Relaxed structures from a DFT study of interstitial O at the asymmetric 61.9° grain boundary (1 -5 5)/(-7 -1 1) (Σ17) in bcc Mo

They can include metastable forms and reference structures, such as a clean host or a free molecule. Learned potentials proposed many of the starting structures, and made any amorphous part.

The boundary with its guests taken out again (Mo274), relaxed in r2SCAN:
274
Lattice="8.9117 0 -0.0007 2.2279 15.9106 -0.0074 4.4425 -2.7395 30.7042" pbc="T T T"
Mo 7.795 7.941 -0.001
Mo 3.342 7.955 0
Mo 5.569 9.515 0.23
Mo 10.025 9.515 0.23
Mo 3.342 11.073 0.457
Mo 7.798 11.073 0.457
Mo 5.57 12.631 0.69
Mo 10.026 12.631 0.69
Mo 3.341 14.19 0.901
Mo 7.797 14.19 0.901
Mo 5.57 15.751 1.099
Mo 10.025 15.751 1.099
Mo 1.115 1.412 1.298
Mo 5.57 1.412 1.298
Mo 3.342 2.979 1.516
Mo 7.798 2.979 1.516
Mo 1.113 4.54 1.755
Mo 5.569 4.54 1.755
Mo 3.342 6.088 1.988
Mo 7.798 6.088 1.988
Mo 5.569 7.643 2.217
Mo 10.025 7.643 2.217
Mo 3.342 9.205 2.428
Mo 7.798 9.205 2.428
Mo 5.57 10.762 2.668
Mo 10.026 10.762 2.668
Mo 3.341 12.318 2.907
Mo 7.797 12.318 2.907
Mo 5.569 13.871 3.114
Mo 10.025 13.871 3.114
Mo 3.342 15.435 3.296
Mo 7.798 15.435 3.296
Mo 3.342 1.104 3.478
Mo 7.798 1.104 3.478
Mo 1.114 2.68 3.7
Mo 5.569 2.68 3.7
Mo 3.341 4.242 3.967
Mo 7.797 4.242 3.967
Mo 5.57 5.782 4.246
Mo 10.026 5.782 4.246
Mo 3.342 7.306 4.409
Mo 7.797 7.306 4.409
Mo 5.569 8.884 4.614
Mo 10.025 8.884 4.614
Mo 3.341 10.473 4.85
Mo 7.797 10.473 4.85
Mo 5.57 12.019 5.149
Mo 10.026 12.019 5.149
Mo 3.342 13.571 5.369
Mo 7.798 13.571 5.369
Mo 5.569 15.132 5.495
Mo 10.025 15.132 5.495
Mo 1.114 0.794 5.619
Mo 5.57 0.794 5.619
Mo 3.341 2.396 5.845
Mo 7.797 2.396 5.845
Mo 5.569 3.96 6.172
Mo 10.024 3.96 6.172
Mo 3.341 5.47 6.56
Mo 7.797 5.47 6.56
Mo 3.34 8.462 6.612
Mo 7.796 8.462 6.612
Mo 5.569 6.966 6.889
Mo 10.024 6.966 6.889
Mo 5.568 10.057 7.032
Mo 10.024 10.057 7.032
Mo 3.341 11.681 7.385
Mo 7.797 11.681 7.385
Mo 5.568 13.341 7.639
Mo 10.024 13.341 7.639
Mo 3.343 14.959 7.734
Mo 7.798 14.959 7.734
Mo 3.342 0.598 7.753
Mo 7.798 0.598 7.753
Mo 5.568 2.032 7.904
Mo 10.024 2.032 7.904
Mo 3.341 3.488 8.381
Mo 7.796 3.488 8.381
Mo 5.569 4.97 8.843
Mo 10.025 4.97 8.843
Mo 3.34 9.21 8.884
Mo 7.796 9.21 8.884
Mo 5.567 11.244 9.31
Mo 10.023 11.244 9.31
Mo 3.339 6.546 9.455
Mo 7.795 6.546 9.455
Mo 7.795 13.284 9.664
Mo 12.251 13.284 9.664
Mo 3.337 -0.493 9.978
Mo 7.793 -0.493 9.978
Mo 5.567 8.692 10.189
Mo 10.023 8.692 10.189
Mo 5.562 1.995 10.376
Mo 10.018 1.995 10.376
Mo 3.337 4.191 10.829
Mo 7.793 4.191 10.829
Mo 3.338 10.92 10.762
Mo 7.794 10.92 10.762
Mo 5.566 13.093 11.146
Mo 10.022 13.093 11.146
Mo 5.564 6.296 11.236
Mo 10.02 6.296 11.236
Mo 5.566 -0.607 11.446
Mo 10.022 -0.607 11.446
Mo 3.338 1.6 11.811
Mo 7.793 1.6 11.811
Mo 3.336 8.412 11.772
Mo 7.792 8.412 11.772
Mo 5.565 3.811 12.283
Mo 10.021 3.811 12.283
Mo 5.565 10.589 12.277
Mo 10.021 10.589 12.277
Mo 7.792 12.797 12.709
Mo 12.248 12.797 12.709
Mo 3.335 5.978 12.751
Mo 7.791 5.978 12.751
Mo 3.335 -0.901 13.05
Mo 7.791 -0.901 13.05
Mo 5.563 8.124 13.274
Mo 10.019 8.124 13.274
Mo 5.563 1.276 13.403
Mo 10.018 1.276 13.403
Mo 3.335 3.46 13.847
Mo 7.791 3.46 13.847
Mo 7.791 10.295 13.786
Mo 12.247 10.295 13.786
Mo 5.563 12.493 14.208
Mo 10.019 12.493 14.208
Mo 5.563 5.644 14.337
Mo 10.019 5.644 14.337
Mo 5.562 -1.209 14.555
Mo 10.018 -1.209 14.555
Mo 3.334 0.981 14.919
Mo 7.79 0.981 14.919
Mo 7.791 7.816 14.851
Mo 12.247 7.816 14.851
Mo 5.563 9.991 15.339
Mo 10.018 9.991 15.339
Mo 5.561 3.166 15.364
Mo 10.017 3.166 15.364
Mo 7.79 12.176 15.784
Mo 12.246 12.176 15.784
Mo 3.333 5.341 15.853
Mo 7.789 5.341 15.853
Mo 5.562 14.366 16.148
Mo 10.017 14.366 16.148
Mo 5.561 7.513 16.366
Mo 10.017 7.513 16.366
Mo 5.561 0.664 16.495
Mo 10.017 0.664 16.495
Mo 3.333 2.863 16.918
Mo 7.789 2.863 16.918
Mo 7.789 9.697 16.856
Mo 12.245 9.697 16.856
Mo 5.561 11.881 17.3
Mo 10.017 11.881 17.3
Mo 5.561 5.033 17.429
Mo 10.017 5.033 17.429
Mo 7.789 14.058 17.653
Mo 12.245 14.058 17.653
Mo 3.332 0.36 17.995
Mo 7.788 0.36 17.995
Mo 7.789 7.179 17.952
Mo 12.245 7.179 17.952
Mo 5.559 2.568 18.426
Mo 10.015 2.568 18.426
Mo 5.559 9.346 18.421
Mo 10.015 9.346 18.421
Mo 7.788 4.745 18.932
Mo 12.243 4.745 18.932
Mo 7.786 11.557 18.893
Mo 12.242 11.557 18.893
Mo 5.558 13.764 19.257
Mo 10.014 13.764 19.257
Mo 5.56 6.861 19.468
Mo 10.015 6.861 19.468
Mo 5.558 0.064 19.558
Mo 10.014 0.064 19.558
Mo 7.786 2.237 19.941
Mo 12.242 2.237 19.941
Mo 7.787 8.966 19.874
Mo 12.242 8.966 19.874
Mo 5.562 11.162 20.327
Mo 10.017 11.162 20.327
Mo 5.557 4.465 20.515
Mo 10.013 4.465 20.514
Mo 7.787 13.65 20.725
Mo 12.242 13.65 20.725
Mo 3.329 -0.127 21.039
Mo 7.785 -0.127 21.039
Mo 7.785 6.611 21.248
Mo 12.24 6.611 21.248
Mo 5.557 1.913 21.393
Mo 10.012 1.913 21.393
Mo 7.784 3.947 21.819
Mo 12.24 3.947 21.819
Mo 5.555 8.187 21.86
Mo 10.011 8.187 21.86
Mo 7.784 9.669 22.322
Mo 12.239 9.669 22.322
Mo 5.556 11.125 22.8
Mo 10.012 11.125 22.8
Mo 7.782 -1.802 22.97
Mo 12.237 -1.802 22.969
Mo 7.782 12.559 22.95
Mo 12.238 12.559 22.95
Mo 5.556 -0.184 23.064
Mo 10.012 -0.184 23.064
Mo 7.783 1.476 23.318
Mo 12.239 1.476 23.318
Mo 5.556 3.1 23.671
Mo 10.012 3.1 23.671
Mo 5.555 6.191 23.814
Mo 10.011 6.191 23.814
Mo 7.784 4.695 24.091
Mo 12.24 4.695 24.091
Mo 7.783 7.687 24.143
Mo 12.239 7.687 24.143
Mo 5.555 9.197 24.532
Mo 10.011 9.197 24.532
Mo 7.783 10.762 24.858
Mo 12.239 10.762 24.858
Mo 10.01 12.363 25.085
Mo 14.466 12.363 25.085
Mo 5.555 -1.975 25.209
Mo 10.01 -1.975 25.209
Mo 7.782 -0.414 25.335
Mo 12.238 -0.414 25.335
Mo 5.554 1.138 25.554
Mo 10.01 1.138 25.554
Mo 7.783 2.684 25.853
Mo 12.239 2.684 25.853
Mo 5.555 4.273 26.089
Mo 10.011 4.273 26.089
Mo 7.782 5.851 26.294
Mo 12.238 5.851 26.294
Mo 5.554 7.375 26.457
Mo 10.01 7.375 26.457
Mo 7.783 8.915 26.736
Mo 12.238 8.915 26.736
Mo 10.01 10.478 27.004
Mo 14.466 10.478 27.004
Mo 7.782 12.053 27.226
Mo 12.238 12.053 27.226
Mo 7.782 -2.278 27.407
Mo 12.238 -2.278 27.407
Mo 5.555 -0.714 27.589
Mo 10.011 -0.714 27.589
Mo 7.783 0.839 27.796
Mo 12.239 0.839 27.796
Mo 5.554 2.395 28.036
Mo 10.01 2.395 28.035
Mo 7.782 3.952 28.275
Mo 12.238 3.952 28.275
Mo 5.555 5.514 28.486
Mo 10.011 5.514 28.486
Mo 7.782 7.069 28.716
Mo 12.238 7.069 28.716
Mo 10.011 8.617 28.948
Mo 14.466 8.617 28.948
Mo 7.782 10.178 29.187
Mo 12.238 10.178 29.187
Mo 10.009 11.745 29.405
Mo 14.465 11.745 29.405
Mo 5.555 -2.594 29.605
Mo 10.01 -2.594 29.605
Mo 7.783 -1.033 29.802
Mo 12.239 -1.033 29.802
Mo 5.554 0.526 30.013
Mo 10.01 0.526 30.013
Mo 7.782 2.084 30.246
Mo 12.238 2.084 30.246
Mo 5.555 3.642 30.474
Mo 10.01 3.642 30.474
